Relaxed crystal structures

C3PN3 (R3m), relaxed in r2SCAN+D4:
{"group": "R3m", "cell": {"a": 9.185, "c": 6.668}, "sites": [["P", "3a", 0, 0, 0.5], ["C", "9b", 0.096, -0.096, 0.3586], ["N", "9b", 0.1613, -0.1613, 0.2837]]}

PNH2F2 (P21/m), relaxed in r2SCAN+D4:
{"group": "P2_1/m", "cell": {"a": 4.873, "b": 7.392, "c": 4.419, "beta": 111.23}, "sites": [["P", "2e", 0.2725, 0.25, 1.297], ["N", "2e", 0.9357, 0.25, 1.036], ["F", "4f", 0.2595, 0.0939, 0.5452], ["H", "2e", 0.7499, 0.25, 1.0895], ["H", "2e", 0.9064, 0.25, 0.7986]]}

(PF3)(NH3) (Cm), relaxed in r2SCAN+D4:
{"group": "Cm", "cell": {"a": 6.108, "b": 7.801, "c": 4.229, "beta": 93.94}, "sites": [["P", "2a", 0, 0, 0], ["F", "2a", 0.7723, 0, 0.7844], ["F", "4b", 0.1004, 0.1543, 0.8115], ["N", "2a", 0.3943, 0, 0.2552], ["H", "2a", 0.3869, 0, 0.4937], ["H", "4b", 0.4846, 0.1037, 0.2011]]}

(P4)(NH3) (Cm), relaxed in r2SCAN+D4:
{"group": "Cm", "cell": {"a": 7.234, "b": 8.12, "c": 5.271, "beta": 92.18}, "sites": [["P", "2a", 0, 0, 0], ["P", "2a", 0.8554, 0, 0.6261], ["P", "4b", 1.1159, 0.1344, 0.6849], ["N", "2a", 0.4679, 0, 0.1414], ["H", "2a", 0.43, 0, 0.3248], ["H", "4b", 0.5504, 0.0998, 0.1214]]}

(PH3)(NH3) (Cm), relaxed in r2SCAN+D4:
{"group": "Cm", "cell": {"a": 5.847, "b": 6.09, "c": 4.94, "beta": 92.89}, "sites": [["P", "2a", 0, 0, 0], ["H", "2a", 0.9017, 0, 0.7303], ["H", "4b", 0.156, 0.1709, 0.948], ["N", "2a", 0.445, 0, 0.4313], ["H", "2a", 0.4009, 0, 0.6271], ["H", "4b", 0.5464, 0.1332, 0.4082]]}

NH4P (P-1), relaxed in r2SCAN+D4:
{"group": "P-1", "cell": {"a": 8.028, "b": 4.197, "c": 4.289, "alpha": 62.76, "beta": 93.72, "gamma": 93.8}, "sites": [["P", "2i", 0.1732, 0.8807, 0.0472], ["N", "2i", 0.3677, 0.7099, 0.1958], ["H", "2i", 0.2216, 0.2504, 0.8934], ["H", "2i", 0.1488, 0.8759, 0.717], ["H", "2i", 0.3636, 0.4494, 0.3773], ["H", "2i", 0.4514, 0.7523, 0.0126]]}

NH4P (P-1), relaxed in PBE+D3:
{"group": "P-1", "cell": {"a": 8.181, "b": 4.166, "c": 4.158, "alpha": 63.03, "beta": 94.86, "gamma": 93.19}, "sites": [["P", "2i", 0.1673, 0.8916, 0.041], ["N", "2i", 0.3641, 0.7254, 0.1882], ["H", "2i", 0.2102, 0.2658, 0.8779], ["H", "2i", 0.1384, 0.8819, 0.6996], ["H", "2i", 0.3636, 0.4597, 0.3703], ["H", "2i", 0.4413, 0.7693, -0.009]]}

NH5P2 (C2/c), relaxed in r2SCAN+D4:
{"group": "C2/c", "cell": {"a": 7.564, "b": 4.354, "c": 11.746, "beta": 103.38}, "sites": [["N", "4e", 0, 0.2458, 0.25], ["H", "4e", 0, 0.4774, 0.25], ["H", "8f", 0.1315, 0.1499, 0.6541], ["H", "8f", 0.1505, 0.1317, 0.8901], ["P", "8f", 0.0039, 0.0787, 0.3825]]}

SiPNH6 (P-1), relaxed in r2SCAN+D4:
{"group": "P-1", "cell": {"a": 12.552, "b": 4.48, "c": 4.408, "alpha": 59.17, "beta": 85.37, "gamma": 87.41}, "sites": [["P", "2i", 0.1112, 0.0794, 0.0035], ["N", "2i", 0.2321, 0.2411, 0.0038], ["Si", "2i", 0.3543, 0.0548, -0.0064], ["H", "2i", 0.2276, 0.4832, -0.0344], ["H", "2i", 0.1211, 0.7307, 0.2876], ["H", "2i", 0.1339, -0.0128, 0.7396], ["H", "2i", 0.4407, 0.2745, -0.0151], ["H", "2i", 0.3585, 0.7006, 0.3101], ["H", "2i", 0.369, 0.011, 0.6805]]}

P2NH3F2 (Cc), relaxed in r2SCAN+D3:
{"group": "Cc", "cell": {"a": 8.413, "b": 4.549, "c": 12.092, "beta": 110.32}, "sites": [["N", "4a", 0, 0.2369, 0.25], ["H", "4a", 0.0154, 0.4564, 0.2612], ["P", "4a", 0.0071, 0.1074, 0.1163], ["P", "4a", 0.0165, 0.0594, 0.3729], ["H", "4a", 0.1376, 0.8946, 0.1583], ["H", "4a", 0.875, 0.8965, 0.0905], ["F", "4a", 0.1652, 0.8286, 0.3812], ["F", "4a", 0.8706, 0.8192, 0.319]]}

P2NHF4 (C2/c), relaxed in r2SCAN+D4:
{"group": "C2/c", "cell": {"a": 8.233, "b": 4.524, "c": 12.627, "beta": 92.11}, "sites": [["N", "4e", 0, 0.2118, 0.25], ["H", "4e", 0, 0.4357, 0.25], ["P", "8f", 0.0019, 0.0693, 0.3737], ["F", "8f", 0.1435, 0.8304, 0.3643], ["F", "8f", 0.8607, 0.8293, 0.3586]]}
